Relaxed structures: In0.1875Al0.6875Ga0.125N/Al0.4375Ga0.5625N on ZnO(0001)

Each layer is strained to the substrate's lattice, and an alloy is one quasirandom cell.

A superlattice of the two layers (Al29Ga14In5N48), relaxed in r2SCAN:
96
Lattice="6.456 0 0 -3.228 5.5911 0 0 0 30.4268" pbc="T T T"
N 1.625 1.087 0.62
N 0.15 3.66 0.562
N 3.105 3.663 0.594
N 4.853 0.928 0.708
Al 0.009 1.895 1.211
Al 3.241 1.89 1.229
In -1.591 4.644 1.212
Al 1.619 4.639 1.242
N 3.361 1.948 3.144
N -0.111 1.962 3.103
N 1.615 4.653 3.184
N -1.591 4.515 3.331
Al 4.874 0.944 3.731
In 1.604 0.96 3.823
Al 0.014 3.711 3.833
Al 3.234 3.737 3.795
N 4.999 0.901 5.646
N 3.227 3.831 5.685
N 0.017 3.67 5.773
N 1.499 0.899 5.948
Al -0.015 1.853 6.429
In 3.29 1.866 6.421
Ga -1.618 4.635 6.426
Ga 1.631 4.675 6.364
N -0.038 1.865 8.347
N -1.627 4.648 8.438
N 1.609 4.677 8.351
N 3.236 1.864 8.549
Al 0.018 3.718 8.921
Al 4.846 0.923 8.998
Al 1.586 0.957 8.954
Al 3.189 3.734 8.975
N 0.139 3.661 10.804
N 3.076 3.681 10.844
N 4.845 0.919 10.902
N 1.59 1.085 10.857
Al 3.223 1.889 11.426
In -1.611 4.645 11.447
Al -0.017 1.891 11.452
Al 1.602 4.65 11.493
N 3.346 1.949 13.338
N -0.138 1.957 13.347
N 1.598 4.66 13.436
N -1.618 4.52 13.566
In 1.604 0.974 14.04
Al 4.835 0.956 13.98
Al 3.219 3.717 14.034
Al -0.01 3.714 14.056
N 4.873 0.953 15.913
N 3.245 3.733 15.941
N -0.034 3.689 15.972
N 1.568 0.907 16.171
Ga 1.608 4.656 16.549
Al -0.022 1.864 16.601
Ga 3.24 1.867 16.592
Al -1.624 4.629 16.58
N 0.008 1.881 18.496
N 3.198 1.882 18.537
N -1.625 4.634 18.495
N 1.608 4.615 18.517
Al 1.603 0.92 19.037
Ga 4.833 0.925 19.097
Al -0.014 3.721 19.061
Al 3.226 3.721 19.078
N 1.646 0.944 20.953
N 4.801 0.943 21.048
N -0.005 3.726 20.954
N 3.223 3.683 20.974
Ga 0.008 1.861 21.572
Al 3.212 1.864 21.58
Ga 1.611 4.642 21.593
Ga -1.621 4.657 21.57
N 0.007 1.865 23.525
N 3.217 1.905 23.495
N -1.65 4.638 23.534
N 1.645 4.63 23.56
Ga 1.617 0.926 24.126
Ga 4.836 0.937 24.102
Ga -0.01 3.726 24.135
Al 3.234 3.721 24.117
N 3.278 3.748 26.021
N 1.585 0.907 26.096
N 4.88 0.958 26.063
N -0.038 3.709 26.105
Al 0.006 1.862 26.645
Ga 3.235 1.869 26.641
Ga 1.628 4.662 26.623
Al -1.614 4.66 26.668
N 0.038 1.878 28.541
N 3.208 1.885 28.594
N 1.629 4.629 28.572
N -1.611 4.664 28.599
Al 1.619 0.96 29.142
Al 0.032 3.717 29.11
Al 3.215 3.723 29.14
Ga 4.855 0.929 29.161

A superlattice of the two layers (Al26Ga17In5N48), relaxed in r2SCAN:
96
Lattice="6.456 0 0 -3.228 5.5911 0 0 0 30.4268" pbc="T T T"
N 3.364 1.937 0.61
N -0.112 1.951 0.627
N -1.59 4.505 0.631
N 1.614 4.652 0.699
In 1.613 0.923 1.246
Al 4.87 0.94 1.214
Al 3.252 3.736 1.215
Al -0.001 3.717 1.267
N 4.995 0.905 3.109
N 3.25 3.845 3.105
N 0.008 3.684 3.204
N 1.503 0.898 3.372
In 3.284 1.879 3.846
Ga 1.639 4.675 3.789
Al -0.01 1.858 3.854
Ga -1.612 4.643 3.878
N -0.024 1.867 5.77
N 1.623 4.675 5.774
N -1.617 4.652 5.875
N 3.245 1.867 5.972
Al 0.032 3.718 6.34
Al 4.857 0.925 6.415
Al 1.598 0.963 6.382
Al 3.199 3.733 6.404
N 0.154 3.66 8.214
N 4.856 0.92 8.318
N 1.605 1.087 8.281
N 3.09 3.679 8.27
Al -0.005 1.894 8.863
Al 3.237 1.888 8.855
In -1.592 4.644 8.859
Al 1.611 4.65 8.903
N -0.126 1.963 10.749
N 3.358 1.945 10.773
N 1.603 4.659 10.831
N -1.597 4.514 10.971
Al 4.864 0.945 11.382
In 1.598 0.964 11.447
Al 3.226 3.736 11.423
Al 0.006 3.712 11.472
N 4.988 0.897 13.299
N 3.216 3.829 13.307
N 0.011 3.667 13.401
N 1.49 0.895 13.565
In 3.272 1.868 14.048
Ga -1.626 4.631 14.039
Ga 1.624 4.663 14
Al -0.015 1.854 14.057
N 0.002 1.882 15.972
N -1.633 4.64 16.031
N 1.607 4.618 15.99
N 3.185 1.885 16.168
Al 1.584 0.923 16.58
Ga 4.84 0.92 16.621
Al -0.014 3.722 16.558
Al 3.214 3.734 16.615
N 1.624 0.943 18.485
N -0.009 3.727 18.456
N 3.211 3.698 18.503
N 4.801 0.941 18.566
Ga -0.004 1.866 19.096
Al 3.203 1.867 19.078
Ga 1.6 4.646 19.116
Ga -1.626 4.657 19.089
N -0.005 1.866 21.041
N 3.211 1.903 20.996
N -1.655 4.636 21.047
N 1.634 4.631 21.074
Ga 1.61 0.928 21.628
Ga 4.825 0.937 21.616
Ga -0.017 3.725 21.649
Al 3.225 3.718 21.617
N 3.267 3.743 23.515
N 1.576 0.906 23.591
N 4.871 0.954 23.577
N -0.044 3.704 23.61
Ga 3.22 1.868 24.142
Ga 1.622 4.652 24.13
Al 0.003 1.859 24.15
Al -1.625 4.657 24.151
N 0.041 1.875 26.047
N 3.191 1.885 26.092
N 1.624 4.615 26.08
N -1.621 4.66 26.06
Al 1.615 0.928 26.64
Ga 4.845 0.928 26.628
Al 0.001 3.725 26.594
Al 3.231 3.727 26.634
N 0.012 3.731 28.477
N 3.228 3.689 28.526
N 1.658 0.949 28.556
N 4.813 0.941 28.574
Ga -0.007 1.884 29.116
Al 3.251 1.877 29.136
Ga -1.601 4.632 29.114
Ga 1.613 4.647 29.147
